Relaxed surfaces of Y2Si2O7 (P41212)

Miller indices refer to the conventional cell with roughly a = 6.7 Å, c = 12.1 Å. A slab's termination, or an adsorbate's site, needn't be the most stable one. Unless it was free, the lattice is the bulk crystal's, which may come from another functional.

A (001) slab with OH added as an adsorbate (1 H, 29 O, 8 Si and 8 Y atoms, net moment 0.9 μB), relaxed in r2SCAN with the first 25 atoms held:
46
Lattice="6.6481 0 0 0 6.6481 0 0 0 27.6181" pbc="T T F"
O 3.336 3.043 6.275
Y 3.476 0.981 6.812
Si 3.758 4.186 7.305
O 2.828 5.534 7.299
O 5.296 4.551 7.479
O 5.064 1.095 8.072
O 2.117 1.337 8.461
O 3.493 3.575 8.943
Si 2.22 2.618 9.441
O 1.109 3.767 9.408
Y 2.099 5.896 9.503
Si 5.413 0.645 9.576
Y 5.663 4.182 9.589
O 0.027 6.288 9.616
O 4.27 6.228 10.194
O 5.591 2.003 10.453
O 2.368 1.933 10.909
O 1.942 5.789 11.807
O 6.224 4.519 11.971
O 3.77 3.562 12.334
Si 2.752 2.315 12.477
Y 4.137 5.718 12.485
Y 5.835 2.394 12.633
Si 0.572 5.639 12.641
O 6.202 0.238 12.784
O 3.756 1.204 13.165
O 1.388 2.455 13.328
O 1.026 5.26 14.178
O 4.277 5.343 14.665
O 5.631 2.987 14.937
Y 4.328 0.877 15.48
O 3.247 2.958 15.643
Si 4.475 4.014 15.572
Si 1.037 6.045 15.617
Y 1.123 2.527 15.681
O 6.444 0.418 15.828
O 2.24 0.458 15.795
O 1.073 4.803 16.668
O 4.796 4.518 17.08
O 4.582 1.28 17.802
O 0.42 2.471 17.885
Y 6.394 4.656 18.32
Si 5.979 1.557 18.625
O 6.338 0.093 19.156
O 5.58 2.723 19.803
H 4.748 2.588 20.262

A (001) slab with OH added as an adsorbate (1 H, 29 O, 8 Si and 8 Y atoms, net moment 1 μB), relaxed in r2SCAN with the first 25 atoms held:
46
Lattice="6.6481 0 0 0 6.6481 0 0 0 27.6181" pbc="T T F"
O 3.336 3.043 6.275
Y 3.476 0.981 6.812
Si 3.758 4.186 7.305
O 2.828 5.534 7.299
O 5.296 4.551 7.479
O 5.064 1.095 8.072
O 2.117 1.337 8.461
O 3.493 3.575 8.943
Si 2.22 2.618 9.441
O 1.109 3.767 9.408
Y 2.099 5.896 9.503
Si 5.413 0.645 9.576
Y 5.663 4.182 9.589
O 0.027 6.288 9.616
O 4.27 6.228 10.194
O 5.591 2.003 10.453
O 2.368 1.933 10.909
O 1.942 5.789 11.807
O 6.224 4.519 11.971
O 3.77 3.562 12.334
Si 2.752 2.315 12.477
Y 4.137 5.718 12.485
Y 5.835 2.394 12.633
Si 0.572 5.639 12.641
O 6.202 0.238 12.784
O 3.741 1.191 13.153
O 1.379 2.485 13.294
O 0.944 5.268 14.225
O 4.347 5.351 14.676
O 5.681 2.927 14.886
Y 4.247 0.878 15.466
O 3.301 2.974 15.48
Y 1.209 2.733 15.597
Si 4.557 3.988 15.553
O 2.15 0.515 15.71
Si 1.067 5.978 15.703
O 6.392 0.25 16.169
O 1.212 4.729 16.697
O 4.917 4.391 17.055
O 4.679 1.348 17.67
O 0.498 2.247 17.707
Si 6.243 0.917 17.767
Y 6.441 4.286 18.513
O 6.568 6.454 18.837
O 5.974 3.452 20.382
H 5.755 2.816 21.063

A (001) slab (28 O, 8 Si and 8 Y atoms), relaxed in HSE06+D4 with the first 25 atoms held:
44
Lattice="6.6481 0 0 0 6.6481 0 0 0 27.6181" pbc="T T F"
O 3.336 3.043 6.275
Y 3.476 0.981 6.812
Si 3.758 4.186 7.305
O 2.828 5.534 7.299
O 5.296 4.551 7.479
O 5.064 1.095 8.072
O 2.117 1.337 8.461
O 3.493 3.575 8.943
Si 2.22 2.618 9.441
O 1.109 3.767 9.408
Y 2.099 5.896 9.503
Si 5.413 0.645 9.576
Y 5.663 4.182 9.589
O 0.027 6.288 9.616
O 4.27 6.228 10.194
O 5.591 2.003 10.453
O 2.368 1.933 10.909
O 1.942 5.789 11.807
O 6.224 4.519 11.971
O 3.77 3.562 12.334
Si 2.752 2.315 12.477
Y 4.137 5.718 12.485
Y 5.835 2.394 12.633
Si 0.572 5.639 12.641
O 6.202 0.238 12.784
O 3.749 1.193 13.138
O 1.379 2.463 13.301
O 0.96 5.252 14.198
O 4.368 5.331 14.652
O 5.699 2.909 14.899
Y 4.293 0.859 15.502
O 3.295 2.962 15.471
Si 4.554 3.968 15.515
Y 1.226 2.591 15.584
O 2.2 0.461 15.68
Si 1.099 5.956 15.654
O 6.466 0.254 16.136
O 1.209 4.674 16.629
O 4.905 4.411 17.017
O 4.667 1.22 17.598
Si 6.205 0.868 17.765
O 0.475 2.222 17.768
Y 6.496 4.319 18.258
O 6.633 6.376 18.793

A (001) slab with OH added as an adsorbate (1 H, 29 O, 8 Si and 8 Y atoms, net moment 1 μB), relaxed in HSE06+D4 with the first 25 atoms held:
46
Lattice="6.6481 0 0 0 6.6481 0 0 0 27.6181" pbc="T T F"
O 3.336 3.043 6.275
Y 3.476 0.981 6.812
Si 3.758 4.186 7.305
O 2.828 5.534 7.299
O 5.296 4.551 7.479
O 5.064 1.095 8.072
O 2.117 1.337 8.461
O 3.493 3.575 8.943
Si 2.22 2.618 9.441
O 1.109 3.767 9.408
Y 2.099 5.896 9.503
Si 5.413 0.645 9.576
Y 5.663 4.182 9.589
O 0.027 6.288 9.616
O 4.27 6.228 10.194
O 5.591 2.003 10.453
O 2.368 1.933 10.909
O 1.942 5.789 11.807
O 6.224 4.519 11.971
O 3.77 3.562 12.334
Si 2.752 2.315 12.477
Y 4.137 5.718 12.485
Y 5.835 2.394 12.633
Si 0.572 5.639 12.641
O 6.202 0.238 12.784
O 3.758 1.203 13.159
O 1.386 2.451 13.32
O 1.026 5.266 14.174
O 4.28 5.344 14.658
O 5.633 2.98 14.913
Y 4.325 0.879 15.431
Si 4.475 4.004 15.546
Y 1.135 2.533 15.643
O 3.253 2.947 15.609
Si 1.035 6.063 15.602
O 6.437 0.425 15.817
O 2.24 0.472 15.771
O 1.083 4.816 16.646
O 4.807 4.482 17.057
O 4.588 1.28 17.816
O 0.436 2.472 17.842
Y 6.409 4.653 18.274
Si 6.032 1.55 18.608
O 6.346 0.075 19.103
O 5.638 2.708 19.787
H 4.83 2.558 20.28
